Relaxed structures: Fm-3m InTe(110) on C2/m CuAl(11-2)

2 cells of InTe(110) on 1 of CuAl(11-2), with [001] along [1-10]; the film is strained by +1.7% and −2.6% in the plane and +1.2% along its normal. The learned potential PET-MAD placed the film on the substrate, for up to three pairs of terminations. DFT then relaxed up to 6 Å on each side of the interface, with the rest of the substrate held and the rest of the film rigid, and the same atoms of each slab alone.

The interface (25 Al, 25 Cu, 12 In and 12 Te atoms), relaxed in r2SCAN+rVV10:
74
Lattice="6.3022 0 0 0.0101 8.5358 0 0 0 38.4" pbc="T T F"
Cu 1.863 1.138 7.032
Al 1.709 3.488 7.411
Al 1.257 7.365 7.367
Al 3.765 8.29 7.363
Cu 3.208 5.741 7.468
Cu 3.946 2.247 7.743
Al 5.293 4.324 7.818
Al 6.083 1.038 8.164
Cu 5.335 6.806 8.306
Cu 1.04 5.389 8.778
Cu 3.118 4.082 9.413
Al 2.361 1.5 9.502
Al 3.103 6.582 9.771
Cu 4.489 0.141 9.909
Al 4.886 2.647 10.071
Cu 5.31 5.143 10.281
Al 0.384 7.286 10.33
Al 1.127 3.74 10.733
Cu 0.33 1.224 10.818
Cu 2.393 8.35 11.364
Al 3.638 4.455 11.914
Cu 4.432 6.975 11.886
Al 4.406 0.922 12.303
Cu 5.765 3.048 12.427
Al 6.196 5.558 12.59
Cu 0.324 8.068 12.753
Al 1.673 1.658 12.876
Cu 1.668 4.144 13.293
Al 2.45 6.661 13.265
Cu 3.696 2.738 13.847
Cu 5.723 1.341 14.424
Al 4.948 7.366 14.466
Al 5.703 3.827 14.815
Cu 0.76 5.974 14.936
Al 1.21 8.473 15.141
Cu 1.643 2.423 15.263
Al 2.972 4.549 15.409
Al 3.744 1.035 15.812
Cu 2.955 7.027 15.818
Cu 4.998 5.632 16.373
Cu 0.732 4.251 16.864
Al 6.277 1.777 16.952
Al 0.771 6.695 17.404
Cu 2.115 0.319 17.556
Al 2.427 2.866 17.788
Cu 2.86 5.342 17.78
Al 4.308 7.433 17.898
Al 4.946 3.899 18.187
Cu 4.27 1.42 18.292
Cu 0.02 0.011 18.745
In 2.111 0.768 20.282
In 2.201 5.221 20.286
Te 5.524 5.015 20.587
Te 5.131 0.908 20.75
Te 2.268 2.969 22.448
Te 2.147 7.221 22.536
In 5.602 3.041 22.725
In 5.233 7.213 22.699
Te 5.346 0.863 24.796
Te 5.347 5.118 24.819
In 2.21 0.879 24.867
In 2.191 5.133 24.888
In 5.336 3 27.002
In 5.341 7.268 27.002
Te 2.189 3.003 27.07
Te 2.194 7.271 27.07
Te 5.341 0.869 29.134
Te 5.346 5.136 29.134
In 2.197 0.87 29.42
In 2.202 5.138 29.42
Te 2.187 3.004 31.432
In 5.342 3 31.365
Te 2.192 7.272 31.432
In 5.347 7.268 31.365

The strained slab of Fm-3m InTe(110) alone (12 In and 12 Te atoms), relaxed in r2SCAN+rVV10:
24
Lattice="6.3022 0 0 0.0101 8.5358 0 0 0 25.6" pbc="T T F"
In 2.15 6.055 7.098
In 2.136 0.804 7.703
Te 5.287 0.805 7.737
Te 5.293 5.115 7.713
In 5.287 2.981 9.652
In 5.297 7.209 9.704
Te 2.138 2.985 9.881
Te 2.144 7.219 10.01
Te 5.29 0.84 11.975
In 2.146 0.899 12.026
Te 5.292 5.1 11.983
In 2.134 5.08 12.077
In 5.287 2.977 14.126
In 5.292 7.245 14.126
Te 2.14 2.98 14.195
Te 2.145 7.248 14.195
Te 5.292 0.846 16.259
Te 5.297 5.114 16.259
In 2.148 0.847 16.544
In 2.153 5.115 16.544
In 5.293 2.978 18.489
In 5.298 7.246 18.489
Te 2.139 2.982 18.556
Te 2.144 7.249 18.556

The interface (25 Al, 25 Cu, 12 In and 12 Te atoms), relaxed in r2SCAN+rVV10:
74
Lattice="6.3022 0 0 0.0101 8.5358 0 0 0 38.4" pbc="T T F"
Al 3.729 8.333 7.168
Cu 3.199 5.82 7.282
Al 1.278 7.46 7.369
Al 1.531 3.224 7.576
Cu 3.858 2.219 7.675
Al 5.266 4.297 7.666
Al 6.042 1.057 7.976
Cu 5.325 6.798 8.141
Cu 1.033 5.372 8.633
Al 2.221 1.096 9.107
Cu 3.146 4.152 9.216
Al 3.09 6.616 9.607
Cu 4.483 0.145 9.75
Al 4.819 2.637 9.953
Cu 5.314 5.143 10.138
Al 0.372 7.294 10.174
Al 1.15 3.696 10.561
Cu 0.32 1.233 10.659
Cu 2.389 8.354 11.24
Cu 4.427 6.976 11.728
Al 3.626 4.461 11.771
Al 4.406 0.922 12.145
Cu 5.765 3.048 12.269
Al 6.196 5.558 12.432
Cu 0.324 8.068 12.595
Al 1.673 1.658 12.718
Cu 1.668 4.144 13.135
Al 2.45 6.661 13.107
Cu 3.693 2.736 13.716
Cu 5.734 1.348 14.26
Al 4.943 7.367 14.288
Al 5.702 3.834 14.657
Cu 0.762 5.98 14.775
Al 1.208 8.461 14.987
Cu 1.653 2.421 15.113
Al 2.968 4.557 15.275
Al 3.76 1.009 15.655
Cu 2.967 7.032 15.654
Cu 4.996 5.657 16.208
Cu 0.74 4.251 16.681
Al 6.298 1.754 16.789
Al 0.735 6.685 17.253
Cu 2.13 0.314 17.37
Al 2.424 2.874 17.688
Cu 2.851 5.373 17.651
Al 4.288 7.407 17.826
Al 4.943 3.888 17.972
Cu 4.312 1.407 18.096
Cu 0.054 8.525 18.624
Cu 2.161 7.168 19.328
In 2.008 1.227 20.039
In 2.044 4.608 20.069
Te 5.427 4.835 20.465
Te 5.042 0.834 20.601
Te 2.105 7.107 22.277
In 5.215 7.089 22.496
Te 2.254 2.864 22.601
In 5.549 2.889 22.628
In 2.161 0.674 24.715
Te 5.314 0.705 24.672
Te 5.299 5.007 24.689
In 2.14 5.071 24.721
Te 2.146 2.87 26.928
In 5.293 2.867 26.86
Te 2.151 7.138 26.928
In 5.298 7.135 26.86
Te 5.297 0.736 28.992
Te 5.302 5.003 28.992
In 2.154 0.737 29.277
In 2.159 5.005 29.277
In 5.299 2.868 31.223
In 5.304 7.135 31.223
Te 2.144 2.871 31.289
Te 2.149 7.139 31.289

The interface (25 Al, 25 Cu, 12 In and 12 Te atoms), relaxed in r2SCAN+rVV10:
74
Lattice="6.3022 0 0 0.0101 8.5358 0 0 0 38.4" pbc="T T F"
Cu 6.159 2.553 6.915
Cu 1.83 1.187 7.3
Al 1.92 3.657 7.455
Al 1.249 7.318 7.602
Cu 3.179 5.827 7.744
Al 3.72 8.312 7.66
Cu 3.994 2.217 8.009
Al 5.208 4.437 8.018
Al 6.101 0.803 8.567
Cu 5.325 6.84 8.595
Cu 1.034 5.375 9.08
Al 2.356 1.536 9.75
Cu 3.105 4.062 9.661
Al 3.083 6.561 10.077
Cu 4.448 0.136 10.225
Al 4.907 2.659 10.32
Cu 5.301 5.136 10.537
Al 0.378 7.273 10.628
Al 1.137 3.747 11.029
Cu 0.333 1.229 11.1
Cu 2.388 8.36 11.643
Al 3.638 4.455 12.195
Cu 4.421 6.973 12.167
Al 4.406 0.922 12.584
Cu 5.765 3.048 12.707
Al 6.196 5.558 12.87
Cu 0.324 8.068 13.033
Al 1.673 1.658 13.157
Cu 1.663 4.139 13.592
Al 2.456 6.655 13.557
Cu 3.697 2.746 14.144
Cu 5.723 1.343 14.692
Al 4.949 7.356 14.745
Al 5.689 3.833 15.113
Cu 0.759 5.965 15.21
Al 1.203 8.467 15.431
Cu 1.621 2.425 15.549
Al 2.973 4.535 15.728
Al 3.747 1.024 16.082
Cu 2.953 7.011 16.087
Cu 5.005 5.666 16.715
Cu 0.716 4.263 17.134
Al 6.289 1.644 17.276
Al 0.725 6.791 17.678
Cu 2.084 0.297 17.799
Al 2.357 2.84 18.091
Cu 2.812 5.39 18.063
Al 4.337 7.499 18.182
Al 4.889 3.81 18.372
Cu 4.228 1.413 18.515
In 1.904 0.435 20.414
In 2.117 4.848 20.513
Te 5.211 0.444 20.697
Te 5.462 4.674 20.814
Te 2.136 2.583 22.631
Te 2.054 6.887 22.705
In 5.18 2.554 22.786
In 5.061 6.877 22.834
Te 5.24 0.472 24.941
Te 5.228 4.71 24.919
In 2.08 0.5 25.014
In 2.049 4.745 25.003
In 5.215 2.612 27.127
In 5.22 6.88 27.127
Te 2.068 2.615 27.195
Te 2.073 6.883 27.195
Te 5.219 0.48 29.259
Te 5.224 4.748 29.259
In 2.076 0.481 29.544
In 2.081 4.749 29.544
In 5.221 2.612 31.489
In 5.226 6.88 31.489
Te 2.066 2.616 31.556
Te 2.071 6.884 31.556
